Relaxed point defects in GeZn4S6 (I-42d)

Each is one defect in a periodic cell, named by the atoms that it adds and removes. Nearby atoms may have rearranged, and its site needn't be the most stable one. Unless it was free, the lattice is the bulk crystal's, which may come from another functional.

S in place of one Ge atom (Ge7S49Zn32, charge +2), loosely relaxed in r2SCAN:
88
Lattice="0 10.8185 0 10.8185 5.4093 0 2.7046 -2.7046 -15.3758" pbc="T T T"
S 2.703 -2.702 -15.369
S 3.941 -1.467 -14.324
S 9.445 4.097 -14.26
S 6.774 6.723 -14.267
S 12.164 6.754 -14.254
S 12.289 12.274 -14.321
S 6.775 1.356 -14.214
S 4.064 4.063 -14.247
S 9.45 9.464 -14.209
Zn 5.418 2.704 -12.897
Zn 10.744 2.802 -12.884
Zn 5.486 8.004 -12.874
Zn 10.805 8.105 -12.899
Zn 8.108 10.818 -12.863
Zn 2.603 0.071 -12.81
Zn 2.802 5.341 -12.805
Zn 8.106 5.412 -12.842
S 4.085 1.334 -11.569
S 6.696 9.468 -11.576
S 12.131 9.486 -11.573
S 9.523 12.172 -11.574
S 12.137 4.048 -11.539
S 6.721 4.059 -11.542
S 4.087 6.772 -11.529
S 9.499 6.759 -11.54
Zn 2.701 2.715 -10.228
Zn 8.114 2.708 -10.224
Zn 10.802 5.416 -10.151
Zn 2.694 8.113 -10.18
Zn 8.099 8.114 -10.228
Zn 5.398 10.812 -10.166
Zn 10.817 10.826 -10.166
Zn 5.413 5.394 -10.144
S 6.777 1.353 -8.87
S 4.039 4.043 -8.851
S 9.459 4.038 -8.854
S 6.76 6.78 -8.856
S 12.183 6.779 -8.868
S 4.051 9.455 -8.853
S 9.45 9.455 -8.878
S 12.175 12.172 -8.842
Ge 2.705 0.006 -7.707
Ge 2.703 5.405 -7.682
Ge 8.112 5.413 -7.714
Ge 8.114 10.81 -7.702
S 4.057 1.333 -6.525
S 1.348 4.076 -6.501
S 6.769 4.085 -6.525
S 4.061 6.745 -6.515
S 9.471 6.745 -6.535
S 1.357 9.483 -6.534
S 6.765 9.482 -6.513
S 9.471 12.136 -6.515
Zn 2.72 2.708 -5.216
Zn 8.117 2.701 -5.234
Zn 5.419 5.413 -5.16
Zn 10.832 5.414 -5.194
Zn 2.706 8.119 -5.22
Zn 8.132 8.115 -5.218
Zn 5.413 10.825 -5.164
Zn 10.827 10.824 -5.136
S 1.349 1.382 -3.829
S 4.065 4.019 -3.84
S 9.482 4.031 -3.844
S 1.361 6.823 -3.8
S 6.791 6.802 -3.819
S 4.043 9.428 -3.823
S 9.468 9.416 -3.803
S 6.768 12.215 -3.843
Zn 8.036 5.309 -2.57
Zn 2.792 10.912 -2.568
Zn 5.417 2.706 -2.486
Zn 2.728 5.404 -2.532
Zn 5.415 8.114 -2.481
Zn 10.908 8.181 -2.497
Zn 8.094 10.824 -2.531
Zn 10.726 13.457 -2.502
S 4.055 6.751 -1.174
S 6.769 9.477 -1.171
S 6.776 4.041 -1.121
S 1.395 4.068 -1.124
S 9.57 6.641 -1.061
S 1.244 9.592 -1.053
S 4.053 12.186 -1.126
S 9.428 12.161 -1.125
Ge 0.003 5.41 -0.011
Ge 5.398 5.411 -0.009
Ge 5.424 10.815 -0.007

Zn in place of one S atom (Ge8S47Zn33, charge +2), relaxed in r2SCAN:
88
Lattice="0 10.8185 0 10.8185 5.4093 0 2.7046 -2.7046 -15.3758" pbc="T T T"
Ge 3.049 -2.374 -15.359
Zn 5.011 -0.4 -15.343
Ge 8.112 8.069 -15.331
Ge 13.494 8.111 -15.318
S 12.438 12.393 -14.268
S 6.663 1.229 -14.17
S 4.049 4.038 -14.214
S 9.36 3.961 -14.223
S 6.738 6.698 -14.223
S 12.142 6.707 -14.219
S 9.43 9.459 -14.219
Zn 10.876 2.673 -12.992
Zn 5.368 2.715 -12.852
Zn 2.698 5.466 -12.905
Zn 10.793 8.121 -12.875
Zn 8.113 5.341 -12.824
Zn 8.146 10.789 -12.803
Zn 5.734 7.844 -12.569
Zn 2.424 0.315 -12.501
S 12.148 9.488 -11.579
S 9.529 12.181 -11.583
S 4.104 1.369 -11.455
S 6.71 4.027 -11.517
S 12.108 4.044 -11.521
S 9.482 6.742 -11.54
S 4.085 6.759 -11.503
S 6.752 9.492 -11.461
Zn 8.129 2.671 -10.216
Zn 2.658 2.766 -10.155
Zn 2.693 8.129 -10.174
Zn 10.814 10.816 -10.187
Zn 5.401 5.378 -10.121
Zn 10.777 5.404 -10.121
Zn 8.154 8.085 -10.13
Zn 5.391 10.803 -10.06
S 12.172 12.167 -8.863
S 6.796 1.348 -8.843
S 4.036 4.045 -8.818
S 9.441 4.026 -8.845
S 6.767 6.742 -8.837
S 12.159 6.766 -8.843
S 4.022 9.445 -8.813
S 9.49 9.462 -8.84
Ge 2.674 -0.004 -7.664
Ge 2.691 5.417 -7.673
Ge 8.097 5.373 -7.669
Ge 8.135 10.809 -7.672
S 6.756 9.463 -6.552
S 4.06 1.326 -6.537
S 6.743 4.038 -6.511
S 1.336 4.075 -6.524
S 4.054 6.747 -6.52
S 9.446 6.73 -6.526
S 1.323 9.46 -6.523
S 9.472 12.17 -6.523
Zn 2.699 2.693 -5.253
Zn 8.112 2.689 -5.192
Zn 5.42 5.412 -5.175
Zn 10.783 5.384 -5.177
Zn 2.682 8.088 -5.22
Zn 8.078 8.089 -5.22
Zn 5.417 10.797 -5.194
Zn 10.816 10.832 -5.174
S 1.344 1.38 -3.893
S 4.047 4.005 -3.872
S 4.085 9.386 -3.885
S 9.427 9.453 -3.885
S 9.46 4 -3.823
S 1.326 6.793 -3.816
S 6.769 6.757 -3.814
S 6.741 12.18 -3.835
Zn 2.639 10.702 -2.677
Zn 2.739 5.424 -2.61
Zn 10.697 8.044 -2.613
Zn 5.435 2.745 -2.542
Zn 8.161 5.395 -2.485
Zn 5.394 8.064 -2.492
Zn 8.101 10.809 -2.529
Zn 10.828 13.567 -2.428
S 1.288 4.031 -1.233
S 4.003 6.712 -1.152
S 9.493 6.765 -1.164
S 1.401 9.51 -1.173
S 6.723 9.471 -1.157
S 4.025 12.09 -1.238
S 6.76 4.014 -1.136
S 9.475 12.123 -1.141
Ge 5.348 5.332 -0.055

Zn in place of one S atom (Ge8S47Zn33, charge +4), loosely relaxed in r2SCAN:
88
Lattice="0 10.8185 0 10.8185 5.4093 0 2.7046 -2.7046 -15.3758" pbc="T T T"
S 4.034 -1.326 -14.31
S 6.772 1.377 -14.312
S 4.04 4.07 -14.273
S 9.455 4.09 -14.285
S 12.198 6.741 -14.276
S 12.175 12.181 -14.275
S 6.855 6.755 -14.228
S 9.471 9.413 -14.223
Zn 5.097 7.777 -13.336
Zn 8.481 11.17 -13.269
Zn 5.419 2.733 -12.997
Zn 10.84 2.75 -13.003
Zn 2.693 -0.012 -12.929
Zn 2.655 5.366 -12.948
Zn 8.147 5.374 -12.885
Zn 10.881 8.082 -12.949
S 4.081 1.38 -11.615
S 6.734 4.046 -11.601
S 12.145 4.063 -11.598
S 4.086 6.74 -11.6
S 9.568 6.712 -11.576
S 12.131 9.458 -11.564
S 9.545 12.218 -11.566
Zn 2.635 8.054 -10.374
Zn 2.7 2.736 -10.253
Zn 8.136 2.751 -10.305
Zn 5.361 5.33 -10.304
Zn 10.867 5.357 -10.179
Zn 10.88 10.862 -10.243
Zn 5.135 0.39 -9.929
Zn 8.542 7.824 -9.947
S 4.001 9.475 -8.96
S 6.831 1.38 -8.899
S 9.451 4.04 -8.875
S 4.077 4.057 -8.879
S 6.797 6.718 -8.947
S 12.206 6.754 -8.885
S 9.495 9.527 -8.886
S 12.195 12.226 -8.877
Ge 2.684 5.397 -7.776
Zn 5.418 8.118 -7.68
Ge 8.133 10.839 -7.716
Ge 2.634 0.028 -7.616
Ge 8.146 5.319 -7.62
S 4.079 1.333 -6.571
S 1.378 4.094 -6.571
S 9.472 6.74 -6.57
S 6.722 4.046 -6.534
S 4.034 6.721 -6.45
S 1.319 9.453 -6.544
S 9.454 12.152 -6.549
S 6.789 9.511 -6.434
Zn 2.711 2.722 -5.228
Zn 8.118 2.701 -5.193
Zn 10.836 10.823 -5.185
Zn 5.464 5.349 -5.064
Zn 10.829 5.419 -5.133
Zn 8.201 8.04 -5.127
Zn 2.641 8.172 -5.128
Zn 5.337 10.902 -5.057
S 1.359 1.411 -3.88
S 4.044 4.012 -3.853
S 9.472 4.024 -3.874
S 1.334 6.792 -3.859
S 9.491 9.452 -3.874
S 6.758 6.807 -3.847
S 4.041 9.451 -3.839
S 6.768 12.223 -3.842
Zn 8.126 5.402 -2.554
Zn 5.41 2.72 -2.48
Zn 2.697 5.417 -2.548
Zn 5.417 8.147 -2.484
Zn 10.838 8.138 -2.501
Zn 8.133 10.826 -2.543
Zn 2.677 10.85 -2.527
Zn 10.815 13.525 -2.486
S 1.384 4.065 -1.185
S 6.767 4.091 -1.184
S 4.014 6.809 -1.214
S 9.426 6.793 -1.223
S 1.349 9.496 -1.181
S 6.786 9.49 -1.187
S 4.035 12.19 -1.175
S 9.455 12.172 -1.183
Ge 10.766 5.437 -0.104
Ge 5.396 5.481 -0.108
Ge 5.41 10.841 -0.088
Ge 10.824 10.816 -0.067

Zn in place of one S atom (Ge8S47Zn33, charge -2), loosely relaxed in r2SCAN:
88
Lattice="0 10.8185 0 10.8185 5.4093 0 2.7046 -2.7046 -15.3758" pbc="T T T"
Ge 8.102 2.649 -15.356
Ge 8.088 8.068 -15.37
Ge 2.92 -2.512 -15.256
S 12.248 12.18 -14.264
Zn 4.528 -0.908 -14.163
S 6.711 1.298 -14.189
S 4.012 4.025 -14.209
S 9.48 3.981 -14.213
S 6.889 6.61 -14.216
S 12.039 6.868 -14.229
S 9.366 9.497 -14.213
Zn 2.783 0.142 -13.056
Zn 5.565 8.159 -13.069
Zn 10.92 2.649 -12.928
Zn 5.357 2.677 -12.859
Zn 2.708 5.475 -12.877
Zn 10.779 8.215 -12.877
Zn 8.218 5.357 -12.823
Zn 8.047 10.794 -12.777
S 12.189 4.104 -11.607
S 4.169 6.807 -11.598
S 6.738 4.052 -11.545
S 9.541 6.772 -11.502
S 12.148 9.508 -11.512
S 9.508 12.181 -11.541
S 4.07 1.445 -11.396
S 6.811 9.412 -11.387
Zn 2.741 8.142 -10.318
Zn 8.111 2.701 -10.233
Zn 5.408 5.437 -10.213
Zn 10.876 5.376 -10.202
Zn 5.403 10.813 -10.183
Zn 10.819 10.851 -10.164
Zn 2.686 2.756 -10.143
Zn 8.193 8.105 -10.118
S 6.787 1.351 -8.851
S 9.466 4.039 -8.869
S 4.042 9.451 -8.855
S 12.208 12.232 -8.888
S 4.061 4.101 -8.834
S 6.787 6.747 -8.837
S 12.157 6.764 -8.821
S 9.538 9.472 -8.779
Ge 2.696 -0.016 -7.708
Ge 8.111 5.373 -7.7
Ge 2.718 5.468 -7.713
Ge 8.136 10.826 -7.697
S 4.052 1.321 -6.538
S 6.749 4.046 -6.527
S 1.386 4.099 -6.549
S 9.448 6.711 -6.512
S 4.069 6.77 -6.514
S 1.352 9.483 -6.507
S 6.769 9.487 -6.545
S 9.475 12.163 -6.517
Zn 2.699 2.693 -5.223
Zn 8.105 2.692 -5.204
Zn 5.387 5.387 -5.171
Zn 2.702 8.104 -5.191
Zn 8.082 8.088 -5.214
Zn 5.409 10.805 -5.175
Zn 10.828 10.804 -5.18
Zn 10.816 5.403 -5.131
S 1.348 1.398 -3.853
S 9.444 4.003 -3.865
S 1.353 6.76 -3.864
S 6.717 6.776 -3.87
S 4.074 9.416 -3.868
S 9.45 9.426 -3.9
S 6.739 12.198 -3.854
S 4.036 4.002 -3.845
Zn 8.118 10.81 -2.557
Zn 5.365 2.664 -2.462
Zn 2.664 5.371 -2.503
Zn 8.103 5.41 -2.526
Zn 5.387 8.08 -2.471
Zn 10.712 8.056 -2.483
Zn 2.649 10.734 -2.539
Zn 10.835 13.535 -2.494
S 1.283 4.028 -1.168
S 6.736 4.029 -1.187
S 4.039 6.698 -1.159
S 9.383 6.731 -1.226
S 1.373 9.398 -1.236
S 6.755 9.484 -1.21
S 3.992 12.109 -1.169
S 9.449 12.164 -1.216
Ge 10.754 10.822 0.001

Zn in place of one S atom (Ge8S47Zn33, charge -4), loosely relaxed in r2SCAN:
88
Lattice="0 10.8185 0 10.8185 5.4093 0 2.7046 -2.7046 -15.3758" pbc="T T T"
Ge 8.138 2.676 -15.368
Ge 2.762 -2.412 -15.25
Ge 8.1 8.113 -15.339
S 6.835 6.516 -14.396
S 9.539 4.011 -14.267
S 4.009 4.066 -14.322
S 12.121 12.138 -14.311
S 6.79 1.39 -14.198
S 12.312 6.665 -14.112
S 9.285 9.442 -14.052
S 4.849 9.6 -13.455
Zn 5.402 2.794 -12.959
Zn 2.531 5.334 -12.991
Zn 10.951 2.682 -12.93
Zn 8.201 5.312 -12.924
Zn 10.791 8.06 -12.948
Zn 5.654 7.538 -12.759
Zn 3.035 -0.067 -12.697
Zn 7.766 11.077 -12.301
S 4.031 6.426 -11.604
S 9.578 6.608 -11.6
S 4.029 1.679 -11.471
S 6.786 4.053 -11.537
S 12.256 4.063 -11.533
Zn 6.241 9.456 -11.532
S 12.024 9.469 -11.547
S 9.583 12.309 -11.48
Zn 7.784 7.859 -10.749
Zn 3.032 8.168 -10.379
Zn 5.651 0.566 -10.314
Zn 8.216 2.795 -10.156
Zn 2.531 2.781 -10.104
Zn 5.406 5.315 -10.111
Zn 10.943 5.438 -10.132
Zn 10.798 10.862 -10.126
S 4.851 9.31 -9.61
S 9.282 9.487 -9.019
S 12.316 12.249 -8.956
S 6.807 6.706 -8.86
S 3.996 4.053 -8.756
S 9.541 4.099 -8.796
S 12.104 6.823 -8.765
S 6.837 1.601 -8.686
Ge 2.741 -0.279 -7.827
Ge 8.15 5.429 -7.669
Ge 2.696 5.493 -7.671
Ge 8.1 10.826 -7.736
S 3.991 1.317 -6.519
S 1.33 4.131 -6.538
S 6.781 4.116 -6.47
S 4.012 6.843 -6.487
S 9.458 6.776 -6.461
S 6.72 9.531 -6.54
S 9.469 12.161 -6.547
S 1.159 9.425 -6.342
Zn 2.677 2.666 -5.266
Zn 8.117 2.689 -5.208
Zn 5.35 5.443 -5.186
Zn 8.062 8.155 -5.242
Zn 5.336 10.876 -5.19
Zn 10.81 10.858 -5.174
Zn 10.765 5.398 -5.056
Zn 2.58 8.158 -5.131
S 4.026 4.014 -3.874
S 6.683 6.834 -3.907
S 9.44 9.47 -3.899
S 1.32 1.427 -3.83
S 9.386 3.98 -3.78
S 1.314 6.745 -3.765
S 4.04 9.449 -3.833
S 6.742 12.198 -3.847
Zn 8.022 5.423 -2.575
Zn 5.355 2.677 -2.493
Zn 2.679 5.342 -2.504
Zn 5.39 8.137 -2.486
Zn 10.684 8.063 -2.499
Zn 2.628 10.787 -2.51
Zn 8.089 10.81 -2.55
Zn 10.801 13.546 -2.4
S 9.239 6.812 -1.313
S 1.325 3.961 -1.18
S 6.726 4.03 -1.206
S 4.084 6.687 -1.215
S 1.299 9.511 -1.182
S 6.761 9.495 -1.168
S 4.025 12.125 -1.169
S 9.445 12.076 -1.144
Ge 0 5.316 -0.004

Zn in place of one S atom (Ge8S47Zn33, charge +1, atomic moments summing to 0.6 μB), loosely relaxed in r2SCAN:
88
Lattice="0 10.8185 0 10.8185 5.4093 0 2.7046 -2.7046 -15.3758" pbc="T T T"
Ge 8.103 8.079 -15.356
Ge 2.708 2.651 -15.338
Zn 4.955 -0.698 -14.868
S 12.288 12.262 -14.276
S 6.746 1.289 -14.167
S 4.039 4.018 -14.21
S 9.399 4.036 -14.217
S 12.166 6.698 -14.199
S 6.733 6.784 -14.19
S 9.427 9.467 -14.224
Zn 10.851 2.686 -12.974
Zn 5.406 2.716 -12.871
Zn 2.701 5.469 -12.893
Zn 10.796 8.125 -12.89
Zn 5.459 8.288 -12.932
Zn 8.099 5.412 -12.837
Zn 8.149 10.806 -12.784
Zn 2.537 0.254 -12.559
S 4.121 6.866 -11.627
S 12.147 9.486 -11.569
S 12.141 4.043 -11.544
S 6.717 4.066 -11.531
S 9.508 6.751 -11.531
S 6.771 9.485 -11.46
S 9.532 12.201 -11.545
S 4.138 1.382 -11.449
Zn 8.116 2.709 -10.217
Zn 2.685 2.76 -10.176
Zn 5.398 5.479 -10.219
Zn 2.73 8.112 -10.217
Zn 8.15 8.092 -10.167
Zn 10.827 10.828 -10.178
Zn 10.805 5.395 -10.145
Zn 5.439 10.806 -10.08
S 4.057 4.106 -8.884
S 12.18 6.762 -8.855
S 12.188 12.193 -8.869
S 6.799 1.374 -8.824
S 9.452 4.036 -8.845
S 6.768 6.77 -8.846
S 4.048 9.442 -8.834
S 9.492 9.463 -8.846
Ge 2.69 -0.022 -7.686
Ge 2.703 5.429 -7.699
Ge 8.091 5.386 -7.691
Ge 8.141 10.816 -7.687
S 1.355 4.073 -6.552
S 4.057 1.32 -6.544
S 6.747 4.047 -6.519
S 4.058 6.746 -6.52
S 9.443 6.724 -6.525
S 1.344 9.456 -6.517
S 6.774 9.482 -6.534
S 9.473 12.16 -6.511
Zn 2.692 2.683 -5.248
Zn 8.096 2.68 -5.191
Zn 5.406 5.401 -5.171
Zn 10.79 5.379 -5.173
Zn 2.691 8.076 -5.193
Zn 8.094 8.09 -5.206
Zn 5.413 10.806 -5.178
Zn 10.824 10.806 -5.178
S 1.34 1.371 -3.881
S 4.041 3.992 -3.863
S 4.073 9.399 -3.868
S 9.458 9.427 -3.869
S 9.46 3.98 -3.836
S 1.355 6.734 -3.811
S 6.748 6.768 -3.834
S 6.738 12.18 -3.811
Zn 2.638 10.718 -2.617
Zn 5.392 2.718 -2.492
Zn 2.719 5.346 -2.519
Zn 8.122 5.381 -2.523
Zn 10.737 8.041 -2.542
Zn 5.379 8.065 -2.481
Zn 8.104 10.777 -2.527
Zn 10.828 13.505 -2.466
S 9.414 6.754 -1.202
S 1.369 9.448 -1.198
S 6.728 9.458 -1.159
S 3.98 12.113 -1.177
S 9.492 12.076 -1.155
S 1.355 3.905 -1.094
S 6.748 4.027 -1.149
S 4.003 6.711 -1.142
Ge 0.175 0.186 -0.007
Ge 5.389 5.377 -0.022

Zn in place of one S atom (Ge8S47Zn33, charge +3, atomic moments summing to 0.7 μB), loosely relaxed in r2SCAN:
88
Lattice="0 10.8185 0 10.8185 5.4093 0 2.7046 -2.7046 -15.3758" pbc="T T T"
S 4.027 -1.324 -14.291
S 6.762 1.372 -14.297
S 4.041 4.058 -14.296
S 9.461 4.089 -14.276
S 12.186 6.742 -14.253
S 12.162 12.192 -14.28
S 6.857 6.758 -14.232
S 9.475 9.42 -14.221
Zn 5.095 7.775 -13.326
Zn 8.482 11.178 -13.26
Zn 5.408 2.739 -12.984
Zn 10.866 2.775 -12.981
Zn 2.644 5.349 -12.988
Zn 2.693 -0.002 -12.889
Zn 8.147 5.372 -12.881
Zn 10.876 8.096 -12.928
S 4.074 6.66 -11.66
S 4.072 1.403 -11.607
S 6.749 4.034 -11.598
S 12.165 4.064 -11.558
S 9.56 6.706 -11.586
S 12.142 9.47 -11.577
S 9.559 12.229 -11.573
Zn 2.723 8.04 -10.386
Zn 8.167 2.763 -10.289
Zn 5.36 5.316 -10.308
Zn 2.661 2.708 -10.22
Zn 10.896 10.868 -10.249
Zn 10.898 5.402 -10.149
Zn 5.243 0.32 -10.044
Zn 8.555 7.819 -9.935
S 4.297 9.3 -9.231
S 6.847 6.646 -8.953
S 6.826 1.408 -8.907
S 9.483 4.039 -8.868
S 4.064 4.063 -8.882
S 12.125 6.839 -8.857
S 9.504 9.538 -8.883
S 12.216 12.236 -8.904
Ge 2.701 5.425 -7.766
Ge 2.646 -0.027 -7.671
Zn 5.468 8.084 -7.717
Ge 8.117 10.845 -7.719
Ge 8.167 5.295 -7.596
S 4.074 1.401 -6.556
S 1.383 4.126 -6.556
S 6.721 4.025 -6.523
S 9.467 6.744 -6.544
S 1.215 9.433 -6.484
S 9.448 12.163 -6.547
S 4.039 6.754 -6.438
S 6.784 9.519 -6.422
Zn 2.72 2.72 -5.24
Zn 8.109 2.697 -5.174
Zn 10.829 10.838 -5.181
Zn 5.459 5.359 -5.073
Zn 10.811 5.405 -5.113
Zn 8.182 8.046 -5.13
Zn 2.589 8.212 -5.134
Zn 5.28 10.945 -5.098
S 1.349 1.42 -3.877
S 9.482 9.455 -3.872
S 4.036 4.04 -3.839
S 9.428 4.035 -3.828
S 1.328 6.791 -3.836
S 6.75 6.81 -3.834
S 4.036 9.458 -3.846
S 6.754 12.208 -3.839
Zn 2.673 10.854 -2.552
Zn 5.399 2.722 -2.497
Zn 2.682 5.421 -2.523
Zn 8.096 5.415 -2.515
Zn 5.393 8.148 -2.494
Zn 10.83 8.131 -2.507
Zn 8.121 10.823 -2.549
Zn 10.79 13.526 -2.488
S 1.366 4.049 -1.179
S 6.742 4.084 -1.168
S 4.014 6.809 -1.193
S 9.422 6.806 -1.206
S 1.336 9.506 -1.19
S 6.771 9.488 -1.184
S 4.026 12.193 -1.179
S 9.442 12.16 -1.174
Ge 10.764 5.443 -0.095
Ge 5.39 5.478 -0.084
Ge 10.811 10.802 -0.061
Ge 5.404 10.851 -0.088

Zn in place of one S atom (Ge8S47Zn33, charge -1, atomic moments summing to 0.6 μB), loosely relaxed in r2SCAN:
88
Lattice="0 10.8185 0 10.8185 5.4093 0 2.7046 -2.7046 -15.3758" pbc="T T T"
Ge 8.116 2.681 -15.36
Ge 8.074 8.082 -15.356
Ge 13.484 8.082 -15.356
Zn 4.418 -0.979 -14.297
S 12.251 12.199 -14.306
S 6.756 1.331 -14.19
S 4.029 4.035 -14.233
S 9.469 4.034 -14.223
S 6.8 6.716 -14.169
S 12.134 6.78 -14.178
S 9.414 9.479 -14.238
Zn 10.933 2.692 -12.964
Zn 2.853 0.118 -12.869
Zn 5.389 2.714 -12.883
Zn 2.714 5.481 -12.907
Zn 10.81 8.176 -12.896
Zn 5.534 8.258 -12.894
Zn 8.166 5.389 -12.837
Zn 8.116 10.82 -12.819
S 12.212 4.102 -11.593
S 4.146 6.819 -11.586
S 9.541 12.212 -11.568
S 6.734 4.076 -11.538
S 9.538 6.769 -11.517
S 12.154 9.519 -11.545
S 4.125 1.463 -11.397
S 6.846 9.49 -11.385
Zn 2.732 8.132 -10.266
Zn 8.13 2.717 -10.249
Zn 2.682 2.772 -10.174
Zn 10.882 5.395 -10.192
Zn 5.411 5.454 -10.192
Zn 10.829 10.858 -10.184
Zn 8.204 8.108 -10.126
Zn 5.439 10.853 -10.118
S 9.473 4.053 -8.872
S 12.195 12.221 -8.869
S 6.825 1.387 -8.822
S 4.044 4.113 -8.845
S 6.803 6.758 -8.833
S 12.179 6.772 -8.83
S 4.049 9.469 -8.85
S 9.541 9.485 -8.797
Ge 2.702 -0.007 -7.691
Ge 8.122 5.377 -7.689
Ge 2.705 5.459 -7.697
Ge 8.157 10.833 -7.684
S 4.065 1.334 -6.537
S 6.743 4.048 -6.537
S 1.373 4.083 -6.548
S 9.455 6.717 -6.501
S 4.06 6.77 -6.518
S 1.345 9.48 -6.51
S 6.774 9.495 -6.548
S 9.478 12.173 -6.496
Zn 2.691 2.684 -5.232
Zn 8.071 2.68 -5.2
Zn 5.376 5.378 -5.188
Zn 2.678 8.086 -5.194
Zn 8.07 8.085 -5.217
Zn 5.408 10.803 -5.179
Zn 10.814 10.785 -5.181
Zn 10.803 5.382 -5.125
S 1.341 1.385 -3.856
S 9.441 3.965 -3.86
S 1.35 6.72 -3.856
S 6.7 6.768 -3.881
S 4.069 9.405 -3.877
S 9.439 9.419 -3.886
S 4.043 3.986 -3.847
S 6.721 12.189 -3.826
Zn 8.07 5.369 -2.579
Zn 2.652 10.719 -2.568
Zn 2.681 5.344 -2.504
Zn 5.376 8.071 -2.478
Zn 10.713 8.05 -2.496
Zn 8.088 10.776 -2.543
Zn 10.811 13.468 -2.497
Zn 5.358 2.67 -2.437
S 9.345 6.708 -1.276
S 1.349 9.371 -1.273
S 6.735 4.036 -1.172
S 4.033 6.701 -1.158
S 6.722 9.466 -1.175
S 9.447 12.104 -1.192
S 1.303 3.979 -1.141
S 3.962 12.105 -1.149
Ge 0.15 0.143 -0.06

Zn in place of one Ge atom (Ge7S48Zn33, charge -2), relaxed in r2SCAN:
88
Lattice="0 10.8185 0 10.8185 5.4093 0 2.7046 -2.7046 -15.3758" pbc="T T T"
S 4.108 -1.259 -14.203
S 6.774 1.344 -14.221
S 9.442 4.043 -14.191
S 4.026 4.053 -14.188
S 6.776 6.784 -14.186
S 12.198 6.768 -14.192
S 9.448 9.472 -14.212
S 12.115 12.091 -14.196
Zn 2.77 -0.043 -12.883
Zn 10.862 2.631 -12.939
Zn 5.393 2.689 -12.907
Zn 8.107 5.409 -12.865
Zn 2.631 5.454 -12.878
Zn 10.824 8.114 -12.902
Zn 5.342 8.192 -12.94
Zn 8.106 10.819 -12.841
S 4.091 1.371 -11.495
S 6.717 4.055 -11.535
S 12.125 4.054 -11.542
S 4.101 6.757 -11.534
S 9.497 6.759 -11.524
S 12.128 9.442 -11.499
S 6.739 9.458 -11.509
S 9.479 12.174 -11.505
Zn 2.704 8.115 -10.255
Zn 2.696 2.701 -10.198
Zn 8.098 2.707 -10.219
Zn 5.398 5.413 -10.178
Zn 10.824 5.393 -10.184
Zn 8.117 8.12 -10.211
Zn 5.407 10.815 -10.178
Zn 10.808 10.814 -10.177
S 9.45 4.05 -8.855
S 6.777 6.763 -8.851
S 4.039 9.454 -8.857
S 12.181 12.182 -8.863
S 6.76 1.363 -8.844
S 4.05 4.05 -8.846
S 12.173 6.754 -8.839
S 9.462 9.458 -8.835
Ge 2.703 -0.009 -7.691
Ge 2.701 5.413 -7.71
Ge 8.113 5.403 -7.692
Ge 8.11 10.824 -7.702
S 4.057 1.339 -6.534
S 1.362 4.071 -6.539
S 6.763 4.065 -6.527
S 4.055 6.743 -6.54
S 9.465 6.733 -6.52
S 1.354 9.485 -6.514
S 6.767 9.487 -6.533
S 9.468 12.159 -6.542
Zn 2.706 2.701 -5.198
Zn 8.132 2.709 -5.197
Zn 5.409 5.412 -5.169
Zn 2.721 8.117 -5.199
Zn 8.12 8.118 -5.199
Zn 5.417 10.826 -5.168
Zn 10.831 10.826 -5.176
Zn 10.827 5.414 -5.122
S 4.059 4.03 -3.852
S 1.358 6.789 -3.875
S 6.746 6.797 -3.875
S 4.088 9.435 -3.874
S 9.48 9.447 -3.882
S 6.774 12.2 -3.851
S 1.365 1.398 -3.846
S 9.469 4.015 -3.847
Zn 5.416 2.705 -2.48
Zn 2.687 5.419 -2.517
Zn 8.18 5.488 -2.498
Zn 5.415 8.113 -2.486
Zn 2.658 10.748 -2.497
Zn 8.137 10.801 -2.52
Zn 10.762 8.066 -2.448
Zn 10.889 13.574 -2.442
S 1.344 4.075 -1.187
S 6.768 4.089 -1.201
S 4.056 6.751 -1.162
S 9.391 6.832 -1.185
S 1.439 9.408 -1.185
S 6.768 9.475 -1.158
S 4.062 12.146 -1.198
S 9.48 12.151 -1.191
Zn 0.002 0.004 -0.006
Ge 0.003 5.409 -0.003
Ge 5.421 5.403 -0.007
Ge 5.4 10.822 -0.004
